Relaxed structures: F-43m BAs(110) on Pnma SrCaSn(100)

6 cells of BAs(110) on 2 of SrCaSn(100), with [001] along [001]; the film is strained by +1.4% and +0.5% in the plane and −0.1% along its normal. The learned potential PET-MAD placed the film on the substrate, for up to three pairs of terminations. DFT then relaxed up to 6 Å on each side of the interface, with the rest of the substrate held and the rest of the film rigid, and the same atoms of each slab alone.

The interface (84 As, 84 B, 24 Ca, 24 Sn and 24 Sr atoms), relaxed in r2SCAN+rVV10:
240
Lattice="0 9.6068 0 -10.2823 0 0 0 0 61.44" pbc="T T F"
Sr -8.998 7.885 6.559
Sr -3.857 7.885 6.559
Ca -9.001 3.959 7.194
Ca -3.86 3.959 7.194
Sn -6.426 5.95 7.813
Sn -1.285 5.95 7.813
Sn -8.998 1.097 8.405
Sn -3.856 1.097 8.405
Ca -6.425 9.056 9.05
Ca -1.284 9.056 9.05
Sr -6.425 3.086 10.019
Sr -1.284 3.086 10.019
Sr -8.994 6.578 10.449
Sr -3.853 6.578 10.449
Ca -8.998 0.694 11.559
Ca -3.857 0.694 11.559
Sn -6.426 8.554 12.26
Sn -1.285 8.554 12.26
Sn -8.997 3.751 12.493
Sn -3.856 3.751 12.493
Ca -6.426 5.484 13.226
Ca -1.285 5.484 13.226
Sr -6.426 1.752 14.299
Sr -1.285 1.752 14.299
Sr -8.997 7.855 14.663
Sr -3.856 7.855 14.663
Ca -8.997 4.123 15.736
Ca -3.856 4.123 15.736
Sn -6.426 5.856 16.469
Sn -1.285 5.856 16.469
Sn -8.997 1.053 16.702
Sn -3.856 1.053 16.702
Ca -6.426 8.927 17.435
Ca -1.285 8.927 17.435
Sr -6.426 3.052 18.508
Sr -1.285 3.052 18.508
Sr -8.997 6.555 18.871
Sr -3.856 6.555 18.871
Ca -8.997 0.68 19.944
Ca -3.856 0.68 19.944
Sn -6.426 8.554 20.677
Sn -1.285 8.554 20.677
Sn -8.997 3.751 20.911
Sn -3.856 3.751 20.911
Ca -6.426 5.484 21.643
Ca -1.285 5.484 21.643
Sr -6.426 1.752 22.716
Sr -1.285 1.752 22.716
Sr -8.997 7.855 23.08
Sr -3.856 7.855 23.08
Ca -8.997 4.123 24.153
Ca -3.856 4.123 24.153
Sn -6.426 5.856 24.886
Sn -1.285 5.856 24.886
Sn -8.997 1.053 25.119
Sn -3.856 1.053 25.119
Ca -6.476 8.909 25.826
Ca -1.236 8.91 25.824
Sr -6.473 3.023 26.949
Sr -1.238 3.023 26.949
Sr -3.856 6.582 27.174
Sr -9.003 6.465 27.704
Ca -3.855 0.583 28.257
Ca -8.994 0.535 28.756
Sn -6.356 8.53 28.941
Sn -1.352 8.536 28.939
Sn -3.855 3.728 28.982
Sn -8.992 3.619 29.942
Ca -5.878 5.822 30.394
Ca -1.865 5.844 30.405
Sr -6.096 2.027 30.875
Sr -1.603 2.042 30.87
B -9.007 3.783 32.631
As -7.333 0.067 32.74
As -3.865 0.135 32.657
As -0.401 0.066 32.741
As -7.321 4.998 32.717
As -3.867 5.017 32.71
As -0.412 4.996 32.716
B -5.586 3.975 33.048
B -2.148 3.975 33.047
B -5.579 8.697 33.076
B -2.153 8.696 33.077
B -9.008 8.69 33.197
As -9.008 2.532 34.355
B -7.316 1.329 34.472
B -3.866 1.312 34.465
B -0.417 1.329 34.473
As -5.58 2.506 34.45
As -2.153 2.506 34.45
B -7.279 6.094 34.517
B -3.867 6.115 34.53
B -0.455 6.093 34.517
As -9.008 7.231 34.525
As -5.574 7.274 34.497
As -2.16 7.273 34.497
B -9.008 3.694 36.126
As -7.298 0.118 36.157
As -3.866 0.108 36.152
As -0.435 0.118 36.157
B -5.581 3.705 36.182
B -2.152 3.705 36.181
As -7.292 4.884 36.17
As -3.867 4.889 36.171
As -0.441 4.883 36.17
B -9.008 8.529 36.185
B -5.584 8.53 36.178
B -2.15 8.53 36.178
B -7.294 1.3 37.852
B -3.866 1.3 37.852
B -0.439 1.3 37.852
As -9.008 2.495 37.852
As -5.58 2.495 37.852
As -2.153 2.495 37.852
B -7.294 6.103 37.852
B -3.866 6.103 37.852
B -0.439 6.103 37.852
As -9.008 7.298 37.852
As -5.58 7.298 37.852
As -2.153 7.298 37.852
As -7.294 0.093 39.542
As -3.866 0.093 39.542
As -0.439 0.093 39.542
B -9.008 3.701 39.541
B -5.58 3.701 39.541
B -2.153 3.701 39.541
As -7.294 4.896 39.542
As -3.866 4.896 39.542
As -0.439 4.896 39.542
B -9.008 8.505 39.541
B -5.58 8.505 39.541
B -2.153 8.505 39.541
B -7.294 1.3 41.231
B -3.866 1.3 41.231
B -0.439 1.3 41.231
As -9.008 2.495 41.231
As -5.58 2.495 41.231
As -2.153 2.495 41.231
B -7.294 6.103 41.231
B -3.866 6.103 41.231
B -0.439 6.103 41.231
As -9.008 7.298 41.231
As -5.58 7.298 41.231
As -2.153 7.298 41.231
As -7.294 0.093 42.92
As -3.866 0.093 42.92
As -0.439 0.093 42.92
B -9.008 3.701 42.92
B -5.58 3.701 42.92
B -2.153 3.701 42.92
As -7.294 4.896 42.92
As -3.866 4.896 42.92
As -0.439 4.896 42.92
B -9.008 8.505 42.92
B -5.58 8.505 42.92
B -2.153 8.505 42.92
B -7.294 1.3 44.609
B -3.866 1.3 44.609
B -0.439 1.3 44.609
As -9.008 2.495 44.609
As -5.58 2.495 44.609
As -2.153 2.495 44.609
B -7.294 6.103 44.609
B -3.866 6.103 44.609
B -0.439 6.103 44.609
As -9.008 7.298 44.609
As -5.58 7.298 44.609
As -2.153 7.298 44.609
As -7.294 0.093 46.298
As -3.866 0.093 46.298
As -0.439 0.093 46.298
B -9.008 3.701 46.298
B -5.58 3.701 46.298
B -2.153 3.701 46.298
As -7.294 4.896 46.298
As -3.866 4.896 46.298
As -0.439 4.896 46.298
B -9.008 8.505 46.298
B -5.58 8.505 46.298
B -2.153 8.505 46.298
B -7.294 1.3 47.988
B -3.866 1.3 47.988
B -0.439 1.3 47.988
As -9.008 2.495 47.988
As -5.58 2.495 47.988
As -2.153 2.495 47.988
B -7.294 6.103 47.988
B -3.866 6.103 47.988
B -0.439 6.103 47.988
As -9.008 7.298 47.988
As -5.58 7.298 47.988
As -2.153 7.298 47.988
As -7.294 0.093 49.677
As -3.866 0.093 49.677
As -0.439 0.093 49.677
B -9.008 3.701 49.677
B -5.58 3.701 49.677
B -2.153 3.701 49.677
As -7.294 4.896 49.677
As -3.866 4.896 49.677
As -0.439 4.896 49.677
B -9.008 8.505 49.677
B -5.58 8.505 49.677
B -2.153 8.505 49.677
B -7.291 1.308 51.35
B -3.863 1.308 51.35
B -0.436 1.308 51.35
As -9.006 2.5 51.362
As -5.578 2.5 51.362
As -2.151 2.5 51.362
B -7.291 6.111 51.35
B -3.863 6.111 51.35
B -0.436 6.111 51.35
As -9.006 7.303 51.362
As -5.578 7.303 51.362
As -2.151 7.303 51.362
As -7.294 0.061 53.05
As -3.867 0.061 53.05
As -0.44 0.061 53.05
B -9.008 3.703 53.06
B -5.581 3.703 53.06
B -2.153 3.703 53.06
As -7.294 4.864 53.05
As -3.867 4.864 53.05
As -0.44 4.864 53.05
B -9.008 8.507 53.06
B -5.581 8.507 53.06
B -2.153 8.507 53.06
B -7.296 1.564 54.355
B -3.868 1.564 54.355
B -0.441 1.564 54.355
B -7.296 6.367 54.355
B -3.868 6.367 54.355
B -0.441 6.367 54.355
As -9.011 2.56 54.871
As -5.583 2.56 54.871
As -2.156 2.56 54.871
As -9.011 7.363 54.871
As -5.583 7.363 54.871
As -2.156 7.363 54.871

The strained slab of F-43m BAs(110) alone (84 As and 84 B atoms), relaxed in r2SCAN+rVV10:
168
Lattice="0 9.6068 0 -10.2823 0 0 0 0 35.84" pbc="T T F"
As -7.293 0.183 6.799
As -3.865 0.184 6.8
As -0.438 0.183 6.799
As -7.293 4.986 6.799
As -3.864 4.987 6.799
As -0.438 4.987 6.799
B -9.007 3.992 7.331
B -5.579 3.994 7.332
B -2.151 3.992 7.331
B -9.007 8.796 7.331
B -5.579 8.797 7.333
B -2.151 8.796 7.331
B -7.293 1.31 8.627
B -3.867 1.311 8.627
B -0.439 1.31 8.627
As -9.007 2.477 8.634
As -5.58 2.478 8.634
As -2.152 2.477 8.634
B -7.294 6.114 8.627
B -3.867 6.114 8.627
B -0.439 6.114 8.627
As -9.008 7.281 8.634
As -5.58 7.281 8.634
As -2.153 7.281 8.634
As -7.294 0.106 10.313
As -3.867 0.106 10.313
As -0.44 0.106 10.313
B -9.008 3.72 10.332
B -5.58 3.72 10.332
B -2.153 3.72 10.332
As -7.295 4.909 10.313
As -3.867 4.91 10.313
As -0.439 4.91 10.313
B -9.008 8.524 10.332
B -5.58 8.524 10.332
B -2.153 8.523 10.332
B -7.295 1.309 12.007
B -3.867 1.309 12.007
B -0.44 1.309 12.007
As -9.008 2.504 12.007
As -5.581 2.504 12.007
As -2.153 2.504 12.007
B -7.295 6.112 12.007
B -3.867 6.112 12.007
B -0.44 6.112 12.007
As -9.008 7.307 12.007
As -5.581 7.307 12.007
As -2.153 7.307 12.007
As -7.295 0.102 13.697
As -3.867 0.102 13.697
As -0.44 0.102 13.697
B -9.008 3.711 13.697
B -5.581 3.711 13.697
B -2.153 3.711 13.697
As -7.295 4.906 13.697
As -3.867 4.906 13.697
As -0.44 4.906 13.697
B -9.008 8.514 13.697
B -5.581 8.514 13.697
B -2.153 8.514 13.697
B -7.295 1.309 15.386
B -3.867 1.309 15.386
B -0.44 1.309 15.386
As -9.008 2.504 15.386
As -5.581 2.504 15.386
As -2.153 2.504 15.386
B -7.295 6.112 15.386
B -3.867 6.112 15.386
B -0.44 6.112 15.386
As -9.008 7.307 15.386
As -5.581 7.307 15.386
As -2.153 7.307 15.386
As -7.295 0.102 17.075
As -3.867 0.102 17.075
As -0.44 0.102 17.075
B -9.008 3.711 17.075
B -5.581 3.711 17.075
B -2.153 3.711 17.075
As -7.295 4.906 17.075
As -3.867 4.906 17.075
As -0.44 4.906 17.075
B -9.008 8.514 17.075
B -5.581 8.514 17.075
B -2.153 8.514 17.075
B -7.295 1.309 18.764
B -3.867 1.309 18.764
B -0.44 1.309 18.764
As -9.008 2.504 18.764
As -5.581 2.504 18.764
As -2.153 2.504 18.764
B -7.295 6.112 18.764
B -3.867 6.112 18.764
B -0.44 6.112 18.764
As -9.008 7.307 18.764
As -5.581 7.307 18.764
As -2.153 7.307 18.764
As -7.295 0.102 20.454
As -3.867 0.102 20.454
As -0.44 0.102 20.454
B -9.008 3.711 20.454
B -5.581 3.711 20.454
B -2.153 3.711 20.454
As -7.295 4.906 20.454
As -3.867 4.906 20.454
As -0.44 4.906 20.454
B -9.008 8.514 20.454
B -5.581 8.514 20.454
B -2.153 8.514 20.454
B -7.295 1.309 22.143
B -3.867 1.309 22.143
B -0.44 1.309 22.143
As -9.008 2.504 22.143
As -5.581 2.504 22.143
As -2.153 2.504 22.143
B -7.295 6.112 22.143
B -3.867 6.112 22.143
B -0.44 6.112 22.143
As -9.008 7.307 22.143
As -5.581 7.307 22.143
As -2.153 7.307 22.143
As -7.295 0.102 23.832
As -3.867 0.102 23.832
As -0.44 0.102 23.832
B -9.008 3.711 23.832
B -5.581 3.711 23.832
B -2.153 3.711 23.832
As -7.295 4.906 23.832
As -3.867 4.906 23.832
As -0.44 4.906 23.832
B -9.008 8.514 23.832
B -5.581 8.514 23.832
B -2.153 8.514 23.832
B -7.291 1.317 25.506
B -3.864 1.317 25.506
B -0.437 1.317 25.506
As -9.006 2.509 25.517
As -5.579 2.509 25.517
As -2.151 2.509 25.517
B -7.291 6.12 25.506
B -3.864 6.12 25.506
B -0.437 6.12 25.506
As -9.006 7.313 25.517
As -5.579 7.313 25.517
As -2.151 7.313 25.517
As -7.295 0.07 27.205
As -3.868 0.07 27.205
As -0.44 0.07 27.205
B -9.009 3.712 27.215
B -5.581 3.712 27.215
B -2.154 3.712 27.215
As -7.295 4.873 27.205
As -3.868 4.873 27.205
As -0.44 4.873 27.205
B -9.009 8.516 27.215
B -5.581 8.516 27.215
B -2.154 8.516 27.215
B -7.296 1.573 28.51
B -3.869 1.573 28.51
B -0.441 1.573 28.51
B -7.296 6.377 28.51
B -3.869 6.377 28.51
B -0.441 6.377 28.51
As -9.011 2.569 29.026
As -5.584 2.569 29.026
As -2.156 2.569 29.026
As -9.011 7.372 29.026
As -5.584 7.372 29.026
As -2.156 7.372 29.026
